Relaxed structures from a DFT study of gaseous ZrCpH3; name: (cyclopentadienyl)trihydridozirconium

They can include metastable forms and fragments. An ion may have rearranged or come apart. Learned potentials proposed many of the starting structures.

The neutral form of ZrCpH3 (5 C, 8 H and 1 Zr atoms, singlet), relaxed in ωB97X-D3(BJ):
14
pbc="F F F"
Zr 1.278 0.44 -0.429
C -1.154 0.189 -0.798
C -0.632 -1.114 -0.592
C -0.165 -1.201 0.745
C -0.382 0.06 1.357
C -0.999 0.916 0.41
H -1.577 0.565 -1.729
H -0.575 -1.902 -1.344
H 0.291 -2.073 1.211
H -0.098 0.336 2.374
H -1.284 1.954 0.58
H 1.558 2.126 0.324
H 1.23 0.528 -2.293
H 2.507 -0.823 0.184

The cation of ZrCpH3 (5 C, 8 H and 1 Zr atoms, charge +1, doublet), relaxed in ωB97X-D3(BJ):
14
pbc="F F F"
Zr 1.238 -0.19 -0.686
C -1.134 0.056 -0.817
C -0.853 -1.316 -0.55
C -0.263 -1.398 0.745
C -0.187 -0.089 1.287
C -0.717 0.807 0.321
H -1.624 0.453 -1.707
H -1.078 -2.158 -1.209
H 0.076 -2.31 1.242
H 0.207 0.181 2.265
H -0.804 1.888 0.44
H 1.602 1.866 -0.651
H 1.292 1.817 -1.388
H 2.246 0.394 0.704

The anion of ZrCpH3 (5 C, 8 H and 1 Zr atoms, charge -1, doublet), relaxed in ωB97X-D3(BJ):
14
pbc="F F F"
Zr 1.321 0.27 -0.33
C -1.22 0.206 -0.793
C -0.701 -1.106 -0.596
C -0.244 -1.212 0.756
C -0.452 0.066 1.364
C -1.067 0.924 0.407
H -1.601 0.603 -1.734
H -0.665 -1.893 -1.351
H 0.144 -2.108 1.243
H -0.191 0.343 2.387
H -1.308 1.976 0.561
H 1.612 2.032 0.393
H 1.275 0.454 -2.246
H 3.1 -0.556 -0.06
